Relaxed surfaces of HfW2 (Fd-3m)

Miller indices refer to the conventional cell with roughly a = 7.6 Å. A slab's termination, or an adsorbate's site, needn't be the most stable one. Unless it was free, the lattice is the bulk crystal's, which may come from another functional.

A (311) slab (16 Hf and 32 W atoms), relaxed in RPBE:
48
Lattice="9.3795 0 0 3.1265 10.3694 0 0 0 24.2363" pbc="T T F"
W 5.465 5.413 7.709
Hf 8.666 1.632 8.53
Hf 10.159 6.838 8.521
W 2.308 2.071 8.738
W 3.182 4.733 8.72
W 7.721 4.745 8.699
W 3.944 7.252 8.713
W 4.679 9.98 8.728
W 9.302 9.92 8.789
Hf 5.48 2.688 9.072
Hf 6.986 7.698 9.062
W 10.158 4.003 9.733
W 11.749 9.19 9.747
Hf 3.895 0.241 10.684
Hf 5.455 5.424 10.728
W 7.043 0.716 10.933
W 9.383 8.478 10.928
W 3.115 3.284 10.975
W 7.826 3.299 10.965
W 8.607 5.881 10.958
W 4.688 8.503 10.968
Hf 0.799 1.173 11.285
Hf 2.344 6.364 11.258
W 5.474 2.602 12.126
W 7.032 7.767 12.11
Hf 10.162 4.006 12.979
Hf 11.707 9.197 12.951
W 3.123 1.892 13.308
W 7.818 1.867 13.268
W 3.899 4.489 13.278
W 4.68 7.071 13.271
W 9.391 7.085 13.261
W 5.463 9.653 13.304
Hf 7.051 4.946 13.508
Hf 8.611 10.128 13.552
W 0.757 1.179 14.489
W 2.348 6.366 14.503
Hf 5.52 2.671 15.174
Hf 7.026 7.681 15.165
W 3.204 0.449 15.447
W 7.827 0.39 15.508
W 8.562 3.118 15.523
W 4.785 5.625 15.538
W 9.324 5.636 15.516
W 10.198 8.299 15.498
Hf 2.347 3.532 15.716
Hf 3.84 8.738 15.707
W 7.041 4.956 16.527

A (311) slab with H2O added as an adsorbate (2 H, 16 Hf, 1 O and 32 W atoms), relaxed in RPBE with the first 25 atoms held:
51
Lattice="9.3795 0 0 3.1265 10.3694 0 0 0 24.2363" pbc="T T F"
W 5.465 5.413 6.459
Hf 8.666 1.632 7.28
Hf 10.159 6.838 7.271
W 7.721 4.745 7.449
W 2.308 2.071 7.488
W 3.182 4.733 7.47
W 3.944 7.252 7.463
W 9.302 9.92 7.539
W 4.679 9.98 7.478
Hf 5.48 2.688 7.822
Hf 6.986 7.698 7.812
W 10.158 4.003 8.483
W 11.749 9.19 8.497
Hf 3.895 0.241 9.434
Hf 5.455 5.424 9.478
W 7.043 0.716 9.683
W 3.115 3.284 9.725
W 7.826 3.299 9.715
W 8.607 5.881 9.708
W 4.688 8.503 9.718
W 9.383 8.478 9.678
Hf 0.799 1.173 10.035
Hf 2.344 6.364 10.008
W 5.474 2.602 10.876
W 7.032 7.767 10.86
Hf 10.162 4.006 11.734
Hf 11.709 9.195 11.702
W 7.818 1.867 12.018
W 3.895 4.486 12.034
W 4.68 7.069 12.016
W 9.391 7.085 12.009
W 3.121 1.892 12.062
W 5.465 9.654 12.053
Hf 7.053 4.946 12.257
Hf 8.612 10.126 12.3
W 0.756 1.18 13.24
W 2.348 6.366 13.259
Hf 5.521 2.677 13.92
Hf 7.027 7.682 13.916
W 3.213 0.445 14.189
W 7.828 0.385 14.253
W 8.565 3.12 14.271
W 4.796 5.634 14.282
W 9.324 5.638 14.266
W 10.197 8.294 14.251
Hf 2.328 3.539 14.544
Hf 3.848 8.732 14.45
W 7.041 4.963 15.28
O 2.693 3.834 16.836
H 3.639 4.114 16.821
H 2.192 4.639 17.082

A (311) slab with H2O added as an adsorbate (2 H, 16 Hf, 1 O and 32 W atoms), relaxed in RPBE with the first 25 atoms held:
51
Lattice="9.3795 0 0 3.1265 10.3694 0 0 0 24.2363" pbc="T T F"
W 5.465 5.413 6.459
Hf 8.666 1.632 7.28
Hf 10.159 6.838 7.271
W 7.721 4.745 7.449
W 2.308 2.071 7.488
W 3.182 4.733 7.47
W 3.944 7.252 7.463
W 9.302 9.92 7.539
W 4.679 9.98 7.478
Hf 5.48 2.688 7.822
Hf 6.986 7.698 7.812
W 10.158 4.003 8.483
W 11.749 9.19 8.497
Hf 3.895 0.241 9.434
Hf 5.455 5.424 9.478
W 7.043 0.716 9.683
W 3.115 3.284 9.725
W 7.826 3.299 9.715
W 8.607 5.881 9.708
W 4.688 8.503 9.718
W 9.383 8.478 9.678
Hf 0.799 1.173 10.035
Hf 2.344 6.364 10.008
W 5.474 2.602 10.876
W 7.032 7.767 10.86
Hf 10.161 4.008 11.728
Hf 11.707 9.197 11.702
W 7.819 1.868 12.019
W 3.899 4.49 12.031
W 4.679 7.07 12.023
W 9.389 7.083 12.013
W 3.122 1.894 12.058
W 5.464 9.653 12.053
Hf 7.049 4.947 12.249
Hf 8.612 10.127 12.306
W 0.759 1.178 13.236
W 2.343 6.373 13.248
Hf 5.524 2.681 13.926
Hf 7.025 7.67 13.922
W 3.204 0.445 14.198
W 7.831 0.391 14.259
W 8.556 3.12 14.286
W 4.789 5.622 14.296
W 9.318 5.633 14.27
W 10.208 8.3 14.255
Hf 2.347 3.532 14.461
Hf 3.845 8.735 14.457
W 7.029 4.937 15.319
O 6.861 4.625 17.588
H 7.357 3.795 17.73
H 5.923 4.389 17.726

A (311) slab with NH3 added as an adsorbate (3 H, 16 Hf, 1 N and 32 W atoms), relaxed in RPBE with the first 25 atoms held:
52
Lattice="9.3795 0 0 3.1265 10.3694 0 0 0 24.2363" pbc="T T F"
W 5.465 5.413 6.459
Hf 8.666 1.632 7.28
Hf 10.159 6.838 7.271
W 7.721 4.745 7.449
W 2.308 2.071 7.488
W 3.182 4.733 7.47
W 3.944 7.252 7.463
W 9.302 9.92 7.539
W 4.679 9.98 7.478
Hf 5.48 2.688 7.822
Hf 6.986 7.698 7.812
W 10.158 4.003 8.483
W 11.749 9.19 8.497
Hf 3.895 0.241 9.434
Hf 5.455 5.424 9.478
W 7.043 0.716 9.683
W 3.115 3.284 9.725
W 7.826 3.299 9.715
W 8.607 5.881 9.708
W 4.688 8.503 9.718
W 9.383 8.478 9.678
Hf 0.799 1.173 10.035
Hf 2.344 6.364 10.008
W 5.474 2.602 10.876
W 7.032 7.767 10.86
Hf 10.162 4.006 11.727
Hf 11.707 9.197 11.701
W 7.819 1.868 12.02
W 3.899 4.49 12.032
W 4.679 7.069 12.023
W 9.39 7.083 12.012
W 3.123 1.894 12.058
W 5.464 9.653 12.053
Hf 7.049 4.946 12.245
Hf 8.613 10.127 12.306
W 0.759 1.177 13.235
W 2.341 6.372 13.247
Hf 5.525 2.684 13.931
Hf 7.025 7.67 13.922
W 3.204 0.447 14.199
W 7.828 0.389 14.261
W 8.56 3.119 14.287
W 4.783 5.627 14.297
W 9.319 5.633 14.276
W 10.208 8.3 14.255
Hf 2.346 3.53 14.46
Hf 3.844 8.737 14.454
W 7.036 4.956 15.319
N 7.005 4.975 17.594
H 6.206 4.45 17.959
H 7.859 4.548 17.963
H 6.947 5.931 17.954

A (311) slab with NH3 added as an adsorbate (3 H, 16 Hf, 1 N and 32 W atoms), relaxed in RPBE with the first 25 atoms held:
52
Lattice="9.3795 0 0 3.1265 10.3694 0 0 0 24.2363" pbc="T T F"
W 5.465 5.413 6.459
Hf 8.666 1.632 7.28
Hf 10.159 6.838 7.271
W 7.721 4.745 7.449
W 2.308 2.071 7.488
W 3.182 4.733 7.47
W 3.944 7.252 7.463
W 9.302 9.92 7.539
W 4.679 9.98 7.478
Hf 5.48 2.688 7.822
Hf 6.986 7.698 7.812
W 10.158 4.003 8.483
W 11.749 9.19 8.497
Hf 3.895 0.241 9.434
Hf 5.455 5.424 9.478
W 7.043 0.716 9.683
W 3.115 3.284 9.725
W 7.826 3.299 9.715
W 8.607 5.881 9.708
W 4.688 8.503 9.718
W 9.383 8.478 9.678
Hf 0.799 1.173 10.035
Hf 2.344 6.364 10.008
W 5.474 2.602 10.876
W 7.032 7.767 10.86
Hf 10.162 4.007 11.735
Hf 11.71 9.197 11.701
W 7.819 1.867 12.016
W 3.897 4.487 12.033
W 4.679 7.069 12.018
W 9.391 7.086 12.009
W 3.121 1.892 12.062
W 5.463 9.654 12.052
Hf 7.05 4.946 12.255
Hf 8.613 10.127 12.298
W 0.759 1.183 13.245
W 2.346 6.367 13.263
Hf 5.52 2.672 13.919
Hf 7.026 7.684 13.915
W 3.217 0.441 14.188
W 10.2 8.302 14.249
W 7.826 0.391 14.258
W 8.558 3.117 14.274
W 4.786 5.628 14.283
W 9.318 5.638 14.26
Hf 3.849 8.739 14.446
Hf 2.329 3.54 14.557
W 7.039 4.957 15.276
N 2.395 3.53 16.938
H 1.704 2.881 17.326
H 3.315 3.286 17.312
H 2.158 4.47 17.272
